Relaxed structures: Fm-3m LiCl(100) on Pnma CuSbS2(001)

5 cells of LiCl(100) on 3 of CuSbS2(001), with [011] along [010]; the film is strained by +4.9% and +0.9% in the plane and −1.7% along its normal. The learned potential PET-MAD placed the film on the substrate, for up to three pairs of terminations. DFT then relaxed up to 6 Å on each side of the interface, with the rest of the substrate held and the rest of the film rigid, and the same atoms of each slab alone.

The interface (40 Cl, 24 Cu, 40 Li, 48 S and 24 Sb atoms), relaxed in r2SCAN+rVV10:
176
Lattice="3.7688 0 0 0 18.1273 0 0 0 60.48" pbc="T T F"
Sb 0.948 4.495 6.711
Sb 0.948 10.537 6.711
Sb 0.948 16.58 6.711
S 0.947 0.781 7.09
S 0.947 6.824 7.09
S 0.947 12.866 7.09
Cu 2.834 1.495 8.158
Cu 2.834 7.538 8.158
Cu 2.834 13.58 8.158
S 2.831 3.757 8.287
S 2.831 9.799 8.287
S 2.831 15.841 8.287
S 2.822 0.765 10.323
S 2.822 6.808 10.323
S 2.822 12.85 10.323
Cu 2.826 4.528 10.422
Cu 2.826 10.571 10.422
Cu 2.826 16.613 10.422
S 0.942 3.773 11.481
S 0.942 9.816 11.481
S 0.942 15.858 11.481
Sb 0.942 1.37 11.965
Sb 0.942 7.412 11.965
Sb 0.942 13.455 11.965
Sb 2.827 4.672 13.798
Sb 2.827 10.715 13.798
Sb 2.827 16.757 13.798
S 2.827 2.269 14.283
S 2.827 8.311 14.283
S 2.827 14.354 14.283
Cu 0.942 1.515 15.366
Cu 0.942 7.557 15.366
Cu 0.942 13.6 15.366
S 0.942 5.284 15.452
S 0.942 11.327 15.452
S 0.942 17.369 15.452
S 0.942 2.263 17.519
S 0.942 8.305 17.519
S 0.942 14.348 17.519
Cu 0.942 4.536 17.605
Cu 0.942 10.579 17.605
Cu 0.942 16.621 17.605
S 2.827 5.29 18.689
S 2.827 11.333 18.689
S 2.827 17.375 18.689
Sb 2.827 1.651 19.173
Sb 2.827 7.694 19.173
Sb 2.827 13.736 19.173
Sb 0.942 4.391 21.006
Sb 0.942 10.434 21.006
Sb 0.942 16.476 21.006
S 0.942 0.752 21.49
S 0.942 6.795 21.49
S 0.942 12.837 21.49
Cu 2.827 1.506 22.573
Cu 2.827 7.549 22.573
Cu 2.827 13.591 22.573
S 2.827 3.78 22.66
S 2.827 9.822 22.66
S 2.827 15.864 22.66
S 2.827 0.758 24.726
S 2.827 6.801 24.726
S 2.827 12.843 24.726
Cu 2.827 4.527 24.813
Cu 2.827 10.57 24.813
Cu 2.827 16.612 24.813
S 0.942 3.773 25.896
S 0.942 9.816 25.896
S 0.942 15.858 25.896
Sb 0.942 1.37 26.38
Sb 0.942 7.412 26.38
Sb 0.942 13.455 26.38
Sb 2.827 4.672 28.213
Sb 2.827 10.715 28.213
Sb 2.827 16.757 28.213
S 2.827 2.269 28.698
S 2.827 8.311 28.698
S 2.827 14.354 28.698
Cu 0.942 7.488 29.696
Cu 0.942 1.519 29.804
S 0.941 11.348 29.837
Cu 0.942 13.619 29.79
S 0.942 5.236 29.895
S 0.942 17.367 29.888
S 0.944 8.329 31.791
S 0.935 2.35 31.932
S 0.933 14.408 31.912
Cu 0.933 10.578 31.956
Cu 0.937 4.629 32.147
Cu 0.935 16.669 32.085
S 2.818 11.237 33.004
S 2.821 5.367 33.238
S 2.819 17.349 33.195
Sb 2.83 7.757 33.388
Sb 2.817 13.561 33.418
Sb 2.819 1.596 33.485
Li 2.809 16.892 36.049
Cl 0.924 0.566 36.246
Li 2.781 5.763 36.19
Cl 0.958 7.748 36.212
Cl 0.918 15.083 36.243
Cl 0.912 4.077 36.279
Li 2.751 9.786 36.317
Cl 0.898 11.493 36.29
Li 2.797 2.407 36.474
Li 2.785 13.328 36.494
Li 0.918 0.508 38.744
Cl 2.808 5.966 38.742
Li 0.925 7.761 38.695
Li 0.915 15.134 38.735
Cl 2.802 16.872 38.743
Cl 2.801 2.341 38.825
Li 0.913 4.184 38.751
Cl 2.801 9.603 38.752
Li 0.909 11.425 38.751
Cl 2.795 13.257 38.826
Cl 0.916 0.547 41.263
Li 2.801 2.36 41.263
Cl 0.916 4.172 41.263
Li 2.801 5.985 41.263
Cl 0.916 7.798 41.263
Li 2.801 9.611 41.263
Cl 0.916 11.423 41.263
Li 2.801 13.236 41.263
Cl 0.916 15.049 41.263
Li 2.801 16.861 41.263
Li 0.916 0.547 43.762
Cl 2.801 2.36 43.762
Li 0.916 4.172 43.762
Cl 2.801 5.985 43.762
Li 0.916 7.798 43.762
Cl 2.801 9.611 43.762
Li 0.916 11.423 43.762
Cl 2.801 13.236 43.762
Li 0.916 15.049 43.762
Cl 2.801 16.861 43.762
Cl 0.916 0.547 46.26
Li 2.801 2.36 46.26
Cl 0.916 4.172 46.26
Li 2.801 5.985 46.26
Cl 0.916 7.798 46.26
Li 2.801 9.611 46.26
Cl 0.916 11.423 46.26
Li 2.801 13.236 46.26
Cl 0.916 15.049 46.26
Li 2.801 16.861 46.26
Li 0.916 0.547 48.759
Cl 2.801 2.36 48.759
Li 0.916 4.172 48.759
Cl 2.801 5.985 48.759
Li 0.916 7.798 48.759
Cl 2.801 9.611 48.759
Li 0.916 11.423 48.759
Cl 2.801 13.236 48.759
Li 0.916 15.049 48.759
Cl 2.801 16.861 48.759
Cl 0.915 0.544 51.23
Cl 0.915 4.17 51.23
Cl 0.915 7.795 51.23
Cl 0.915 11.421 51.23
Cl 0.915 15.046 51.23
Li 2.812 2.368 51.293
Li 2.812 5.994 51.293
Li 2.812 9.619 51.293
Li 2.812 13.245 51.293
Li 2.812 16.87 51.293
Li 0.918 0.55 53.622
Li 0.918 4.176 53.622
Li 0.918 7.801 53.622
Li 0.918 11.427 53.622
Li 0.918 15.052 53.622
Cl 2.803 2.356 53.796
Cl 2.803 5.982 53.796
Cl 2.803 9.607 53.796
Cl 2.803 13.232 53.796
Cl 2.803 16.858 53.796

The strained slab of Fm-3m LiCl(100) alone (40 Cl and 40 Li atoms), relaxed in r2SCAN+rVV10:
80
Lattice="3.7688 0 0 0 18.1273 0 0 0 30.72" pbc="T T F"
Cl 0.912 0.539 6.577
Cl 0.916 4.167 6.579
Cl 0.916 7.793 6.58
Cl 0.916 11.417 6.579
Cl 0.912 15.042 6.579
Li 2.801 2.375 6.758
Li 2.8 5.995 6.758
Li 2.789 9.616 6.757
Li 2.795 13.249 6.756
Li 2.804 16.883 6.757
Li 0.904 0.552 9.075
Cl 2.799 2.355 9.141
Li 0.922 4.185 9.076
Cl 2.797 5.978 9.138
Li 0.926 7.814 9.076
Cl 2.799 9.603 9.141
Li 0.917 11.439 9.068
Cl 2.8 13.23 9.14
Li 0.903 15.056 9.065
Cl 2.802 16.858 9.139
Cl 0.914 0.544 11.609
Li 2.799 2.357 11.609
Cl 0.914 4.17 11.609
Li 2.799 5.983 11.609
Cl 0.914 7.795 11.609
Li 2.799 9.608 11.609
Cl 0.914 11.421 11.609
Li 2.799 13.234 11.609
Cl 0.914 15.046 11.609
Li 2.799 16.859 11.609
Li 0.914 0.544 14.108
Cl 2.799 2.357 14.108
Li 0.914 4.17 14.108
Cl 2.799 5.983 14.108
Li 0.914 7.795 14.108
Cl 2.799 9.608 14.108
Li 0.914 11.421 14.108
Cl 2.799 13.234 14.108
Li 0.914 15.046 14.108
Cl 2.799 16.859 14.108
Cl 0.914 0.544 16.606
Li 2.799 2.357 16.606
Cl 0.914 4.17 16.606
Li 2.799 5.983 16.606
Cl 0.914 7.795 16.606
Li 2.799 9.608 16.606
Cl 0.914 11.421 16.606
Li 2.799 13.234 16.606
Cl 0.914 15.046 16.606
Li 2.799 16.859 16.606
Li 0.914 0.544 19.105
Cl 2.799 2.357 19.105
Li 0.914 4.17 19.105
Cl 2.799 5.983 19.105
Li 0.914 7.795 19.105
Cl 2.799 9.608 19.105
Li 0.914 11.421 19.105
Cl 2.799 13.234 19.105
Li 0.914 15.046 19.105
Cl 2.799 16.859 19.105
Cl 0.913 0.542 21.576
Li 2.81 2.366 21.639
Cl 0.913 4.167 21.576
Li 2.81 5.991 21.639
Cl 0.913 7.793 21.576
Li 2.81 9.617 21.639
Cl 0.913 11.418 21.576
Li 2.81 13.242 21.639
Cl 0.913 15.044 21.576
Li 2.81 16.868 21.639
Li 0.917 0.548 23.968
Li 0.917 4.173 23.968
Li 0.917 7.799 23.968
Li 0.917 11.424 23.968
Li 0.917 15.05 23.968
Cl 2.801 2.354 24.142
Cl 2.801 5.979 24.142
Cl 2.801 9.605 24.142
Cl 2.801 13.23 24.142
Cl 2.801 16.856 24.142

The interface (40 Cl, 24 Cu, 40 Li, 48 S and 24 Sb atoms), relaxed in r2SCAN+rVV10:
176
Lattice="3.7688 0 0 0 18.1273 0 0 0 60.48" pbc="T T F"
S 0.941 2.344 6.687
S 0.941 8.387 6.687
S 0.941 14.429 6.687
Cu 0.945 4.447 7.352
Cu 0.945 10.49 7.352
Cu 0.945 16.532 7.352
S 2.829 5.472 7.778
S 2.829 11.514 7.778
S 2.829 17.557 7.778
Sb 2.827 1.808 8.329
Sb 2.827 7.851 8.329
Sb 2.827 13.893 8.329
Sb 0.94 4.441 10.311
Sb 0.94 10.484 10.311
Sb 0.94 16.526 10.311
S 0.942 0.787 10.772
S 0.942 6.83 10.772
S 0.942 12.872 10.772
Cu 2.827 1.506 11.837
Cu 2.827 7.549 11.837
Cu 2.827 13.591 11.837
S 2.827 3.78 11.924
S 2.827 9.822 11.924
S 2.827 15.864 11.924
S 2.827 0.758 13.99
S 2.827 6.801 13.99
S 2.827 12.843 13.99
Cu 2.827 4.527 14.076
Cu 2.827 10.57 14.076
Cu 2.827 16.612 14.076
S 0.942 3.773 15.16
S 0.942 9.816 15.16
S 0.942 15.858 15.16
Sb 0.942 1.37 15.644
Sb 0.942 7.412 15.644
Sb 0.942 13.455 15.644
Sb 2.827 4.672 17.477
Sb 2.827 10.715 17.477
Sb 2.827 16.757 17.477
S 2.827 2.269 17.962
S 2.827 8.311 17.962
S 2.827 14.354 17.962
Cu 0.942 1.515 19.045
Cu 0.942 7.557 19.045
Cu 0.942 13.6 19.045
S 0.942 5.284 19.131
S 0.942 11.327 19.131
S 0.942 17.369 19.131
S 0.942 2.263 21.198
S 0.942 8.305 21.198
S 0.942 14.348 21.198
Cu 0.942 4.536 21.284
Cu 0.942 10.579 21.284
Cu 0.942 16.621 21.284
S 2.827 5.29 22.367
S 2.827 11.333 22.367
S 2.827 17.375 22.367
Sb 2.827 1.651 22.852
Sb 2.827 7.694 22.852
Sb 2.827 13.736 22.852
Sb 0.942 4.391 24.685
Sb 0.942 10.434 24.685
Sb 0.942 16.476 24.685
S 0.942 0.752 25.169
S 0.942 6.795 25.169
S 0.942 12.837 25.169
Cu 2.827 1.506 26.253
S 2.827 3.78 26.339
Cu 2.827 7.549 26.253
S 2.827 9.822 26.339
Cu 2.827 13.591 26.253
S 2.827 15.864 26.339
S 2.827 0.758 28.405
S 2.827 6.801 28.405
S 2.827 12.843 28.405
Cu 2.827 4.527 28.492
Cu 2.827 10.57 28.492
Cu 2.827 16.612 28.492
S 0.946 9.835 29.534
S 0.939 3.809 29.567
S 0.939 15.903 29.6
Sb 0.941 1.445 30.03
Sb 0.941 13.517 30.026
Sb 0.916 7.438 30.063
Sb 2.833 10.752 31.834
Sb 2.783 4.872 31.987
Sb 2.804 16.821 32.046
S 2.923 8.368 32.337
Cu 0.923 1.487 32.831
S 2.808 2.566 32.763
Cu 0.934 13.436 32.791
S 2.819 14.53 32.846
Cu 1.036 7.711 33.45
S 0.934 11.311 33.464
S 0.902 5.464 33.577
S 0.913 17.534 33.606
Cl 1.518 8.403 35.691
Li 0.822 10.601 36.164
Cl 2.679 1.19 36.282
Li 0.816 6.269 36.337
Cl 2.708 12.166 36.304
Cl 2.675 15.706 36.328
Li 0.79 17.49 36.319
Li 0.787 2.895 36.372
Cl 2.703 4.742 36.39
Li 0.783 14.033 36.404
Cl 0.734 10.223 38.721
Li 2.664 1.163 38.751
Cl 0.789 2.99 38.83
Li 2.68 4.756 38.801
Cl 0.727 6.674 38.775
Li 2.589 8.453 38.817
Li 2.677 12.104 38.755
Cl 0.787 13.88 38.829
Li 2.664 15.726 38.77
Cl 0.778 17.512 38.806
Cl 2.65 1.192 41.284
Li 0.765 3.004 41.284
Cl 2.65 4.817 41.284
Li 0.765 6.63 41.284
Cl 2.65 8.443 41.284
Li 0.765 10.255 41.284
Cl 2.65 12.068 41.284
Li 0.765 13.881 41.284
Cl 2.65 15.694 41.284
Li 0.765 17.506 41.284
Li 2.65 1.192 43.783
Cl 0.765 3.004 43.783
Li 2.65 4.817 43.783
Cl 0.765 6.63 43.783
Li 2.65 8.443 43.783
Cl 0.765 10.255 43.783
Li 2.65 12.068 43.783
Cl 0.765 13.881 43.783
Li 2.65 15.694 43.783
Cl 0.765 17.506 43.783
Cl 2.65 1.192 46.282
Li 0.765 3.004 46.282
Cl 2.65 4.817 46.282
Li 0.765 6.63 46.282
Cl 2.65 8.443 46.282
Li 0.765 10.255 46.282
Cl 2.65 12.068 46.282
Li 0.765 13.881 46.282
Cl 2.65 15.694 46.282
Li 0.765 17.506 46.282
Li 2.65 1.192 48.78
Cl 0.765 3.004 48.78
Li 2.65 4.817 48.78
Cl 0.765 6.63 48.78
Li 2.65 8.443 48.78
Cl 0.765 10.255 48.78
Li 2.65 12.068 48.78
Cl 0.765 13.881 48.78
Li 2.65 15.694 48.78
Cl 0.765 17.506 48.78
Cl 2.648 1.189 51.251
Li 0.777 3.013 51.314
Cl 2.648 4.814 51.251
Li 0.777 6.638 51.314
Cl 2.648 8.44 51.251
Li 0.777 10.264 51.314
Cl 2.648 12.065 51.251
Li 0.777 13.889 51.314
Cl 2.648 15.691 51.251
Li 0.777 17.515 51.314
Li 2.652 1.195 53.643
Li 2.652 4.821 53.643
Li 2.652 8.446 53.643
Li 2.652 12.072 53.643
Li 2.652 15.697 53.643
Cl 0.767 3.001 53.818
Cl 0.767 6.626 53.818
Cl 0.767 10.252 53.818
Cl 0.767 13.877 53.818
Cl 0.767 17.503 53.818
